Relaxed structures: F-43m ZnTe(110) on P4/nmm AcOCl(001)

2 cells of ZnTe(110) on 3 of AcOCl(001), with [1-10] along [100]; the film is strained by +4.5% and −1.5% in the plane and −1.5% along its normal. The learned potential PET-MAD placed the film on the substrate, for up to three pairs of terminations. DFT then relaxed up to 6 Å on each side of the interface, with the rest of the substrate held and the rest of the film rigid, and the same atoms of each slab alone.

The interface (18 Ac, 18 Cl, 18 O, 18 Te and 18 Zn atoms), relaxed in r2SCAN+rVV10:
90
Lattice="4.2392 0 0 0 12.7175 0 0 0 51.84" pbc="T T F"
Cl 2.109 0.007 6.587
Cl 2.109 4.246 6.587
Cl 2.109 8.486 6.587
Ac 0.002 2.123 7.948
Ac 0.002 6.362 7.948
Ac 0.002 10.601 7.948
O 0.006 0.002 9.201
O 2.122 2.123 9.201
O 0.006 4.242 9.201
O 2.122 6.362 9.201
O 0.006 8.481 9.201
O 2.122 10.601 9.201
Ac 2.118 0.003 10.462
Ac 2.118 4.242 10.462
Ac 2.118 8.481 10.462
Cl 0 2.12 11.767
Cl 0 6.359 11.767
Cl 0 10.598 11.767
Cl 2.12 0 13.637
Cl 2.12 4.239 13.637
Cl 2.12 8.478 13.637
Ac 0 2.12 14.978
Ac 0 6.359 14.978
Ac 0 10.598 14.978
O 0 0 16.246
O 2.12 2.12 16.246
O 0 4.239 16.246
O 2.12 6.359 16.246
O 0 8.478 16.246
O 2.12 10.598 16.246
Ac 2.12 0 17.515
Ac 2.12 4.239 17.515
Ac 2.12 8.478 17.515
Cl 0 2.12 18.855
Cl 0 6.359 18.855
Cl 0 10.598 18.855
Cl 2.12 0 20.725
Cl 2.12 4.239 20.725
Cl 2.12 8.478 20.725
Ac 0.001 10.576 22.014
Ac 0.001 2.158 22.062
Ac 0.001 6.363 22.13
O 0 0.022 23.198
O 2.12 10.572 23.247
O 2.12 2.172 23.343
O 2.12 6.351 23.42
O 0 8.463 23.352
O 0 4.259 23.458
Ac 2.12 12.682 24.487
Ac 2.12 8.537 24.633
Ac 2.12 4.241 24.683
Cl 0 10.77 25.753
Cl 0 1.781 25.952
Cl 0.001 6.522 26.216
Te 2.12 9.305 28.215
Te 2.12 3.504 28.303
Zn 0.001 2.048 28.56
Zn 0.001 7.893 28.577
Zn 2.12 11.054 30.201
Te 0.001 12.685 30.189
Zn 2.12 4.759 30.562
Te 0.001 6.279 30.574
Zn 0.001 1.468 32.434
Te 2.12 3.055 32.544
Te 2.12 9.584 32.454
Zn 0.001 8.005 32.553
Zn 2.12 4.736 34.615
Te 0.001 6.325 34.615
Zn 2.12 11.094 34.615
Te 0.001 12.684 34.615
Zn 0.001 1.556 36.735
Te 2.12 3.146 36.735
Zn 0.001 7.915 36.735
Te 2.12 9.505 36.735
Zn 2.12 4.736 38.855
Te 0.001 6.325 38.855
Zn 2.12 11.094 38.855
Te 0.001 12.684 38.855
Zn 0.001 1.566 40.949
Zn 0.001 7.925 40.949
Te 2.12 3.161 40.982
Te 2.12 9.52 40.982
Te 4.236 6.315 43.066
Te 4.236 12.674 43.066
Zn 2.118 4.722 43.158
Zn 2.118 11.081 43.158
Zn 4.233 2.018 44.625
Zn 4.233 8.377 44.625
Te 2.114 3.276 45.357
Te 2.114 9.635 45.357

The strained slab of F-43m ZnTe(110) alone (18 Te and 18 Zn atoms), relaxed in r2SCAN+rVV10:
36
Lattice="4.2392 0 0 0 12.7175 0 0 0 30.72" pbc="T T F"
Te 2.113 3.304 6.738
Te 2.112 9.664 6.739
Zn 4.232 2.048 7.471
Zn 4.23 8.408 7.471
Zn 2.116 4.749 8.938
Zn 2.118 11.108 8.939
Te 4.234 6.342 9.029
Te 4.235 12.7 9.029
Zn 4.238 1.591 11.147
Te 2.117 3.186 11.112
Zn 4.238 7.95 11.147
Te 2.117 9.545 11.112
Zn 2.119 4.759 13.24
Te 4.239 6.348 13.24
Zn 2.119 11.117 13.24
Te 4.239 12.707 13.24
Zn 4.239 1.579 15.36
Te 2.119 3.169 15.36
Zn 4.239 7.938 15.36
Te 2.119 9.528 15.36
Zn 2.119 4.759 17.48
Te 4.239 6.348 17.48
Zn 2.119 11.117 17.48
Te 4.239 12.707 17.48
Zn 0 1.589 19.574
Te 2.119 3.184 19.607
Zn 0 7.948 19.574
Te 2.119 9.543 19.607
Te 4.234 6.338 21.691
Te 4.234 12.697 21.691
Zn 2.117 4.745 21.784
Zn 2.117 11.104 21.784
Zn 4.232 2.041 23.25
Zn 4.232 8.4 23.25
Te 2.113 3.299 23.982
Te 2.113 9.658 23.982
